Relaxed structures: Fd-3m LuRh2(111) on Fm-3m Cu(111)

3 cells of LuRh2(111) on 13 of Cu(111), with [11-2] along [3-41]; the film is strained by +0.5% and +0.5% in the plane and −0.2% along its normal. The learned potential PET-MAD placed the film on the substrate, for up to three pairs of terminations. DFT then relaxed up to 6 Å on each side of the interface, with the rest of the substrate held and the rest of the film rigid, and the same atoms of each slab alone.

The interface (78 Cu, 18 Lu and 36 Rh atoms), relaxed in r2SCAN+rVV10:
132
Lattice="-2.5239 8.7432 0 -6.3098 -6.5574 0 0 0 38.4" pbc="T T F"
Cu -6.309 -3.648 7.584
Cu -3.785 -3.648 7.584
Cu -7.571 -1.462 7.584
Cu -5.047 -1.462 7.584
Cu -2.523 -1.462 7.584
Cu -6.309 0.724 7.584
Cu -3.785 0.724 7.584
Cu -1.261 0.724 7.584
Cu -7.571 2.909 7.584
Cu -5.047 2.909 7.584
Cu -2.523 2.909 7.584
Cu -3.785 5.095 7.584
Cu -2.523 7.281 7.584
Cu -6.31 -5.106 9.611
Cu -5.048 -2.92 9.611
Cu -6.31 -0.734 9.611
Cu -3.786 -0.734 9.611
Cu -1.262 -0.734 9.611
Cu -7.572 1.452 9.611
Cu -5.048 1.452 9.611
Cu -2.524 1.452 9.611
Cu -6.31 3.638 9.611
Cu -3.786 3.638 9.611
Cu -1.262 3.638 9.611
Cu -5.048 5.823 9.611
Cu -2.524 5.823 9.611
Cu -5.043 -4.369 11.644
Cu -6.305 -2.184 11.644
Cu -3.781 -2.184 11.644
Cu -7.567 0.002 11.644
Cu -5.043 0.002 11.644
Cu -2.519 0.002 11.644
Cu -8.829 2.188 11.644
Cu -6.305 2.188 11.644
Cu -3.781 2.188 11.644
Cu -1.257 2.188 11.644
Cu -5.043 4.374 11.644
Cu -2.519 4.374 11.644
Cu -3.781 6.559 11.644
Cu -6.321 -3.622 13.699
Cu -3.792 -3.633 13.721
Cu -7.59 -1.457 13.673
Cu -2.517 -1.46 13.692
Cu -5.043 -1.45 13.676
Cu -3.797 0.737 13.701
Cu -1.267 0.737 13.692
Cu -6.319 0.753 13.671
Cu -7.576 2.941 13.692
Cu -5.061 2.929 13.716
Cu -2.546 2.918 13.694
Cu -3.797 5.103 13.717
Cu -2.523 7.29 13.7
Cu -6.33 -0.706 15.649
Cu -6.325 -5.042 15.737
Cu -3.752 -0.742 15.727
Cu -1.237 -0.711 15.741
Cu -7.563 1.53 15.728
Cu -2.53 1.451 15.74
Cu -1.32 3.65 15.74
Cu -5.046 -2.859 15.759
Cu -5.081 1.48 15.753
Cu -3.796 3.647 15.798
Cu -6.323 3.667 15.812
Cu -5.054 5.847 15.805
Cu -2.522 5.824 15.751
Cu -5.035 -0.106 17.639
Cu -6.444 -2.126 17.678
Cu -7.524 0.13 17.671
Cu -6.246 -6.449 17.772
Cu -5.103 -4.275 17.784
Cu -2.486 -0.086 17.798
Cu -3.77 2.065 17.769
Cu -1.331 2.212 17.819
Cu -5.022 4.371 17.835
Cu -3.716 6.6 17.776
Cu -3.772 -2.217 17.995
Cu -6.253 2.225 18.03
Cu -2.557 4.389 17.964
Rh -6.371 -4.805 19.96
Rh -5.657 -2.24 19.964
Rh -7.714 -0.542 19.994
Rh -5.171 0.404 19.985
Rh -2.64 1.099 19.995
Rh -4.511 2.889 19.982
Rh -6.413 4.667 20
Rh -3.893 5.407 19.987
Rh -3.259 7.929 19.954
Lu -3.237 -1.473 21.119
Lu -7.067 2.09 21.132
Lu -1.946 3.561 21.129
Rh -6.17 -0.797 22.009
Rh -1.138 0.654 22.026
Rh -4.931 4.323 22.054
Lu -5.331 -3.711 22.495
Lu -4.091 1.412 22.502
Lu -2.829 6.477 22.492
Rh -7.242 -1.898 24.089
Rh -4.682 -1.164 24.075
Rh -2.197 -0.439 24.104
Rh -6.608 0.675 24.092
Rh -1.556 2.134 24.097
Rh -8.469 2.472 24.079
Rh -5.982 3.201 24.115
Rh -3.419 3.933 24.092
Rh -5.348 5.778 24.12
Lu -5.336 -3.707 25.683
Lu -4.074 1.393 25.683
Lu -2.813 6.493 25.683
Rh -3.233 -1.52 26.236
Rh -7.019 2.123 26.236
Rh -1.972 3.58 26.236
Lu -6.178 -0.795 26.642
Lu -1.131 0.663 26.642
Lu -4.917 4.306 26.642
Rh -6.795 -3.348 28.351
Rh -4.295 -2.632 28.352
Rh -3.661 -0.053 28.355
Rh -8.08 1.011 28.352
Rh -5.533 1.753 28.351
Rh -3.033 2.469 28.352
Rh -7.447 3.59 28.355
Rh -2.399 5.047 28.355
Rh -4.271 6.853 28.351
Lu -6.178 -0.801 29.731
Lu -1.131 0.656 29.731
Lu -4.916 4.299 29.731
Rh -5.339 -3.714 30.537
Rh -4.077 1.386 30.537
Rh -2.815 6.487 30.537
Lu -3.238 -1.528 30.817
Lu -7.024 2.115 30.817
Lu -1.976 3.572 30.817

The strained slab of Fd-3m LuRh2(111) alone (18 Lu and 36 Rh atoms), relaxed in r2SCAN+rVV10:
54
Lattice="-2.5239 8.7432 0 -6.3098 -6.5574 0 0 0 24" pbc="T T F"
Rh -6.392 -4.795 6.589
Rh -5.771 -2.277 6.582
Rh -7.667 -0.44 6.583
Rh -5.131 0.306 6.588
Rh -2.62 1.016 6.583
Rh -4.507 2.824 6.582
Rh -6.406 4.659 6.583
Rh -3.868 5.405 6.587
Rh -3.247 7.923 6.582
Lu -3.255 -1.533 7.754
Lu -7.039 2.11 7.755
Lu -1.992 3.568 7.755
Rh -6.185 -0.808 8.649
Rh -1.137 0.649 8.649
Rh -4.923 4.292 8.649
Lu -5.346 -3.721 9.036
Lu -4.083 1.379 9.036
Lu -2.822 6.48 9.036
Rh -7.248 -1.91 10.711
Rh -4.679 -1.179 10.686
Rh -2.2 -0.454 10.71
Rh -6.608 0.669 10.708
Rh -1.561 2.126 10.708
Rh -8.465 2.464 10.686
Rh -5.986 3.19 10.711
Rh -3.417 3.922 10.686
Rh -5.346 5.769 10.708
Lu -5.342 -3.721 12.289
Lu -4.08 1.379 12.289
Lu -2.818 6.479 12.289
Rh -3.239 -1.534 12.841
Rh -7.025 2.109 12.841
Rh -1.977 3.566 12.841
Lu -6.184 -0.809 13.247
Lu -1.136 0.649 13.247
Lu -4.922 4.292 13.247
Rh -6.8 -3.362 14.957
Rh -4.3 -2.646 14.958
Rh -3.667 -0.067 14.961
Rh -8.086 0.997 14.958
Rh -5.538 1.739 14.957
Rh -3.038 2.455 14.958
Rh -7.452 3.576 14.961
Rh -2.405 5.033 14.961
Rh -4.276 6.839 14.957
Lu -6.184 -0.815 16.336
Lu -1.136 0.642 16.336
Lu -4.922 4.285 16.336
Rh -5.345 -3.728 17.142
Rh -4.083 1.372 17.142
Rh -2.821 6.473 17.142
Lu -3.243 -1.542 17.423
Lu -7.029 2.101 17.423
Lu -1.981 3.558 17.423

The interface (78 Cu, 18 Lu and 36 Rh atoms), relaxed in r2SCAN+rVV10:
132
Lattice="-2.5239 8.7432 0 -6.3098 -6.5574 0 0 0 38.4" pbc="T T F"
Cu -6.309 -3.648 7.675
Cu -3.785 -3.648 7.675
Cu -7.571 -1.462 7.675
Cu -5.047 -1.462 7.675
Cu -2.523 -1.462 7.675
Cu -6.309 0.724 7.675
Cu -3.785 0.724 7.675
Cu -1.261 0.724 7.675
Cu -7.571 2.909 7.675
Cu -5.047 2.909 7.675
Cu -2.523 2.909 7.675
Cu -3.785 5.095 7.675
Cu -2.523 7.281 7.675
Cu -6.31 -5.106 9.703
Cu -5.048 -2.92 9.703
Cu -6.31 -0.734 9.703
Cu -3.786 -0.734 9.703
Cu -1.262 -0.734 9.703
Cu -7.572 1.452 9.703
Cu -5.048 1.452 9.703
Cu -2.524 1.452 9.703
Cu -6.31 3.638 9.703
Cu -3.786 3.638 9.703
Cu -1.262 3.638 9.703
Cu -5.048 5.823 9.703
Cu -2.524 5.823 9.703
Cu -5.043 -4.369 11.736
Cu -6.305 -2.184 11.736
Cu -3.781 -2.184 11.736
Cu -7.567 0.002 11.736
Cu -5.043 0.002 11.736
Cu -2.519 0.002 11.736
Cu -8.829 2.188 11.736
Cu -6.305 2.188 11.736
Cu -3.781 2.188 11.736
Cu -1.257 2.188 11.736
Cu -5.043 4.374 11.736
Cu -2.519 4.374 11.736
Cu -3.781 6.559 11.736
Cu -6.315 -3.641 13.77
Cu -3.768 -3.642 13.765
Cu -7.582 -1.443 13.772
Cu -5.049 -1.438 13.764
Cu -2.529 -1.437 13.798
Cu -3.795 0.737 13.81
Cu -1.257 0.74 13.798
Cu -6.314 0.765 13.764
Cu -7.579 2.932 13.811
Cu -5.051 2.927 13.786
Cu -2.55 2.915 13.766
Cu -3.785 5.11 13.811
Cu -2.533 7.29 13.802
Cu -4.991 -2.9 15.737
Cu -6.341 -0.634 15.748
Cu -7.591 1.47 15.84
Cu -2.514 1.484 15.835
Cu -1.321 3.62 15.754
Cu -5.063 5.886 15.84
Cu -6.303 -5.044 15.879
Cu -3.825 -0.697 15.871
Cu -1.268 -0.695 15.865
Cu -5.059 1.504 15.861
Cu -6.302 3.668 15.856
Cu -3.806 3.659 15.861
Cu -2.524 5.83 15.88
Cu -6.31 -2.159 17.51
Cu -4.939 -4.192 17.916
Cu -5.208 0.049 17.909
Cu -2.555 0.073 17.868
Cu -8.772 2.243 17.874
Cu -6.373 2.227 17.92
Cu -3.752 2.153 17.922
Cu -2.465 4.252 17.936
Cu -5.003 4.488 17.891
Cu -3.791 6.563 17.889
Cu -3.796 -2.029 18.092
Cu -7.658 -0.032 18.099
Cu -1.151 2.182 18.104
Lu -6.298 -2.076 19.986
Rh -5.506 -5.161 20.116
Lu -1.257 -0.625 20.099
Rh -4.066 0.127 20.112
Lu -5.034 3.015 20.107
Rh -2.991 5.307 20.119
Lu -3.349 -2.82 20.883
Lu -7.152 0.837 20.872
Lu -2.098 2.283 20.879
Rh -5.891 -3.569 22.296
Rh -5.237 -0.986 22.313
Rh -1.483 4.846 22.321
Rh -2.753 -0.278 22.433
Rh -0.204 0.484 22.444
Rh -4.618 1.524 22.364
Rh -6.545 3.381 22.37
Rh -3.974 4.129 22.367
Rh -3.356 6.636 22.433
Lu -3.372 -2.825 24.055
Lu -7.14 0.815 24.05
Lu -2.097 2.291 24.054
Rh -6.301 -2.1 24.439
Rh -1.258 -0.636 24.5
Rh -5.041 3.006 24.47
Lu -5.46 -5.009 25.019
Lu -4.198 0.091 25.019
Lu -2.936 5.191 25.019
Rh -4.841 -2.455 26.612
Rh -2.296 -1.716 26.618
Rh -6.717 -0.646 26.614
Rh -1.669 0.811 26.614
Rh -6.082 1.927 26.618
Rh -3.579 2.645 26.612
Rh -1.034 3.384 26.618
Rh -5.455 4.454 26.614
Rh -2.317 7.745 26.612
Lu -5.462 -5.012 28.269
Lu -4.2 0.088 28.269
Lu -2.938 5.188 28.269
Rh -3.358 -2.823 28.688
Rh -7.143 0.82 28.688
Rh -2.096 2.278 28.688
Lu -6.304 -2.099 29.553
Lu -1.256 -0.642 29.553
Lu -5.042 3.001 29.553
Rh -4.423 -3.928 30.727
Rh -3.784 -1.348 30.728
Rh -5.655 0.447 30.728
Rh -3.161 1.172 30.727
Rh -0.607 1.905 30.728
Rh -7.57 2.295 30.728
Rh -2.522 3.752 30.728
Rh -4.393 5.548 30.728
Rh -1.899 6.272 30.727

The strained slab of Fd-3m LuRh2(111) alone (18 Lu and 36 Rh atoms), relaxed in r2SCAN+rVV10:
54
Lattice="-2.5239 8.7432 0 -6.3098 -6.5574 0 0 0 24" pbc="T T F"
Lu -6.305 -2.093 6.564
Lu -1.257 -0.636 6.564
Lu -5.043 3.007 6.564
Rh -5.48 -5.004 6.862
Rh -4.218 0.096 6.862
Rh -2.956 5.196 6.862
Lu -3.361 -2.821 7.685
Lu -7.147 0.822 7.685
Lu -2.099 2.279 7.685
Rh -5.884 -3.555 9.035
Rh -5.249 -0.993 9.037
Rh -0.201 0.465 9.037
Rh -4.622 1.545 9.035
Rh -3.987 4.108 9.037
Rh -3.36 6.645 9.035
Rh -2.747 -0.265 9.057
Rh -6.533 3.378 9.057
Rh -1.485 4.835 9.057
Lu -3.354 -2.82 10.785
Lu -7.14 0.823 10.785
Lu -2.092 2.28 10.785
Rh -6.304 -2.092 11.152
Rh -1.256 -0.635 11.152
Rh -5.042 3.008 11.152
Lu -5.462 -5.005 11.715
Lu -4.2 0.095 11.715
Lu -2.938 5.195 11.715
Rh -4.843 -2.451 13.308
Rh -2.298 -1.712 13.314
Rh -6.719 -0.643 13.31
Rh -1.672 0.814 13.31
Rh -6.084 1.931 13.314
Rh -3.582 2.649 13.308
Rh -1.036 3.388 13.314
Rh -5.457 4.457 13.31
Rh -2.32 7.749 13.308
Lu -5.465 -5.008 14.966
Lu -4.203 0.092 14.966
Lu -2.941 5.192 14.966
Rh -3.36 -2.819 15.384
Rh -7.146 0.824 15.384
Rh -2.098 2.281 15.384
Lu -6.307 -2.096 16.249
Lu -1.259 -0.638 16.249
Lu -5.045 3.004 16.249
Rh -4.426 -3.924 17.423
Rh -3.787 -1.345 17.424
Rh -5.658 0.451 17.424
Rh -3.164 1.176 17.423
Rh -0.61 1.908 17.424
Rh -7.573 2.298 17.424
Rh -2.525 3.755 17.424
Rh -4.396 5.551 17.424
Rh -1.902 6.276 17.423

The interface (78 Cu, 18 Lu and 36 Rh atoms), relaxed in r2SCAN+rVV10:
132
Lattice="-2.5239 8.7432 0 -6.3098 -6.5574 0 0 0 38.4" pbc="T T F"
Cu -6.309 -3.648 7.248
Cu -3.785 -3.648 7.248
Cu -7.571 -1.462 7.248
Cu -5.047 -1.462 7.248
Cu -2.523 -1.462 7.248
Cu -6.309 0.724 7.248
Cu -3.785 0.724 7.248
Cu -1.261 0.724 7.248
Cu -7.571 2.909 7.248
Cu -5.047 2.909 7.248
Cu -2.523 2.909 7.248
Cu -3.785 5.095 7.248
Cu -2.523 7.281 7.248
Cu -6.31 -5.106 9.275
Cu -5.048 -2.92 9.275
Cu -6.31 -0.734 9.275
Cu -3.786 -0.734 9.275
Cu -1.262 -0.734 9.275
Cu -7.572 1.452 9.275
Cu -5.048 1.452 9.275
Cu -2.524 1.452 9.275
Cu -6.31 3.638 9.275
Cu -3.786 3.638 9.275
Cu -1.262 3.638 9.275
Cu -5.048 5.823 9.275
Cu -2.524 5.823 9.275
Cu -5.043 -4.369 11.308
Cu -6.305 -2.184 11.308
Cu -3.781 -2.184 11.308
Cu -7.567 0.002 11.308
Cu -5.043 0.002 11.308
Cu -2.519 0.002 11.308
Cu -8.829 2.188 11.308
Cu -6.305 2.188 11.308
Cu -3.781 2.188 11.308
Cu -1.257 2.188 11.308
Cu -5.043 4.374 11.308
Cu -2.519 4.374 11.308
Cu -3.781 6.559 11.308
Cu -6.297 -3.654 13.342
Cu -3.81 0.702 13.297
Cu -1.254 0.695 13.316
Cu -2.524 2.993 13.289
Cu -3.771 -3.616 13.364
Cu -2.54 -1.461 13.393
Cu -7.582 -1.399 13.377
Cu -5.076 -1.438 13.379
Cu -6.321 0.744 13.382
Cu -7.58 2.909 13.378
Cu -5.047 2.926 13.351
Cu -3.785 5.155 13.443
Cu -2.525 7.272 13.403
Cu -2.551 1.546 15.135
Cu -1.187 3.717 15.302
Cu -6.421 -5.135 15.413
Cu -5.042 -2.848 15.383
Cu -1.245 -0.797 15.427
Cu -4.986 1.438 15.361
Cu -6.329 3.698 15.354
Cu -3.843 3.683 15.404
Cu -6.323 -0.671 15.514
Cu -3.771 -0.718 15.46
Cu -7.601 1.427 15.454
Cu -5.062 5.85 15.572
Cu -2.509 5.749 15.86
Cu -2.409 0.44 17.142
Cu -2.379 2.931 17.101
Cu -6.163 2.233 17.227
Cu -5.153 -4.343 17.258
Cu -6.381 -2.215 17.51
Cu -4.984 0.022 17.544
Cu -8.793 2.145 17.554
Cu -4.923 4.411 17.621
Cu -3.885 -2.275 17.657
Cu -3.889 6.725 17.721
Cu -7.388 0.168 17.806
Cu -4.105 2.214 18.545
Cu -0.959 1.897 18.641
Lu -2.321 4.666 19.091
Lu -3.014 -0.357 19.444
Lu -6.967 3.245 19.451
Rh -5.791 -1.141 19.877
Rh -7.662 0.559 20.525
Rh -3.898 -2.864 20.632
Rh -0.549 0.312 20.644
Rh -4.578 3.911 20.577
Rh -6.375 -3.536 20.724
Rh -5.099 1.307 20.707
Rh -2.594 2.148 20.694
Rh -3.836 6.508 20.7
Lu -1.987 4.582 22.219
Lu -3.222 -0.511 22.385
Lu -7.015 3.114 22.386
Rh -6.214 0.073 22.626
Rh -1.105 1.664 22.74
Rh -4.94 5.314 22.71
Lu -5.349 -2.709 23.27
Lu -4.073 2.389 23.269
Lu -2.796 7.454 23.277
Rh -5.969 -5.305 24.834
Rh -2.813 -2.026 24.835
Rh -7.23 -0.934 24.838
Rh -4.707 -0.205 24.834
Rh -2.182 0.524 24.838
Rh -6.599 1.617 24.835
Rh -1.551 3.075 24.835
Rh -5.968 4.167 24.838
Rh -3.445 4.895 24.834
Lu -5.335 -2.763 26.478
Lu -4.074 2.337 26.478
Lu -2.812 7.438 26.478
Rh -3.232 -0.573 26.959
Rh -7.018 3.07 26.959
Rh -1.97 4.527 26.959
Lu -6.177 0.152 27.487
Lu -1.129 1.609 27.487
Lu -4.915 5.252 27.487
Rh -4.918 -4.213 29.085
Rh -6.808 -2.397 29.084
Rh -4.288 -1.671 29.079
Rh -1.76 -0.94 29.084
Rh -3.656 0.887 29.085
Rh -8.074 1.972 29.079
Rh -5.546 2.703 29.084
Rh -3.026 3.43 29.079
Rh -2.394 5.987 29.085
Lu -6.175 0.147 30.638
Lu -1.127 1.604 30.638
Lu -4.913 5.247 30.638
Rh -5.331 -2.756 31.155
Rh -4.069 2.344 31.155
Rh -2.807 7.445 31.155

The strained slab of Fd-3m LuRh2(111) alone (18 Lu and 36 Rh atoms), relaxed in r2SCAN+rVV10:
54
Lattice="-2.5239 8.7432 0 -6.3098 -6.5574 0 0 0 25.6" pbc="T T F"
Lu -3.23 -0.518 6.905
Lu -7.016 3.129 6.905
Lu -1.971 4.581 6.905
Rh -6.26 -3.896 8.233
Rh -5.906 -1.312 8.219
Rh -0.858 0.145 8.219
Rh -4.998 1.205 8.233
Rh -4.643 3.788 8.219
Rh -3.736 6.304 8.233
Rh -3.851 -2.908 8.261
Rh -7.638 0.735 8.261
Rh -2.589 2.192 8.261
Lu -3.217 -0.519 9.923
Lu -7.001 3.123 9.923
Lu -1.954 4.582 9.923
Rh -6.165 0.199 10.3
Rh -1.118 1.656 10.3
Rh -4.904 5.299 10.3
Lu -5.324 -2.706 10.863
Lu -4.062 2.396 10.863
Lu -2.802 7.496 10.863
Rh -5.949 -5.256 12.428
Rh -2.792 -1.977 12.43
Rh -7.21 -0.885 12.433
Rh -4.687 -0.156 12.428
Rh -2.162 0.573 12.433
Rh -6.578 1.666 12.43
Rh -1.53 3.124 12.43
Rh -5.948 4.216 12.433
Rh -3.425 4.944 12.428
Lu -5.315 -2.714 14.073
Lu -4.053 2.386 14.073
Lu -2.791 7.487 14.073
Rh -3.211 -0.524 14.554
Rh -6.997 3.119 14.554
Rh -1.949 4.576 14.554
Lu -6.157 0.201 15.082
Lu -1.109 1.658 15.082
Lu -4.895 5.301 15.082
Rh -4.897 -4.164 16.68
Rh -6.787 -2.348 16.679
Rh -4.268 -1.622 16.674
Rh -1.739 -0.891 16.679
Rh -3.635 0.936 16.68
Rh -8.054 2.021 16.674
Rh -5.525 2.752 16.679
Rh -3.006 3.479 16.674
Rh -2.373 6.036 16.68
Lu -6.155 0.196 18.232
Lu -1.107 1.653 18.232
Lu -4.893 5.296 18.232
Rh -5.311 -2.707 18.75
Rh -4.049 2.393 18.75
Rh -2.787 7.494 18.75
